Relaxed surfaces of TiO2 (Pnnm)

Miller indices refer to the conventional cell with roughly a = 4.9 Å, b = 14.5 Å, c = 3.0 Å. A slab's termination, or an adsorbate's site, needn't be the most stable one. Unless it was free, the lattice is the bulk crystal's, which may come from another functional.

A (100) slab (36 O and 18 Ti atoms), relaxed in r2SCAN:
54
Lattice="2.97 0 0 0 14.6759 0 0 0 28.8937" pbc="T T F"
O 1.485 0.922 7.498
O 0 12.905 7.469
O 0 3.43 7.6
Ti 1.485 2.787 8.428
Ti 0 0.214 8.46
Ti 1.485 12.285 8.498
O 0 11.215 9.283
O 1.485 13.822 9.416
O 0 1.668 9.469
O 1.485 8.955 9.841
O 1.485 3.962 9.977
O 0 6.417 9.996
Ti 0 9.882 10.694
Ti 1.485 7.301 10.925
Ti 0 4.723 10.996
O 1.485 10.724 11.682
O 0 8.232 11.793
O 1.485 5.632 11.908
O 0 12.971 12.217
O 1.485 0.869 12.344
O 0 3.365 12.392
Ti 1.485 12.051 13.102
Ti 0 14.638 13.241
Ti 1.485 2.547 13.388
O 0 11.23 14.094
O 1.485 13.728 14.143
O 0 1.63 14.267
O 1.485 8.968 14.626
O 1.485 3.892 14.8
O 0 6.39 14.75
Ti 0 9.885 15.505
Ti 1.485 7.3 15.653
Ti 0 4.713 15.792
O 0 8.207 16.549
O 1.485 10.703 16.502
O 1.485 5.633 16.677
O 0 12.97 16.986
O 1.485 0.894 17.101
O 0 3.386 17.212
Ti 1.485 12.061 17.898
Ti 0 14.639 17.969
Ti 1.485 2.544 18.2
O 0 11.3 18.916
O 1.485 13.755 18.898
O 0 1.617 19.053
O 1.485 9.006 19.425
O 0 6.484 19.478
O 1.485 3.877 19.611
Ti 0 4.947 20.396
Ti 1.485 7.552 20.434
Ti 0 10.125 20.465
O 1.485 10.768 21.294
O 1.485 5.567 21.424
O 0 8.26 21.396
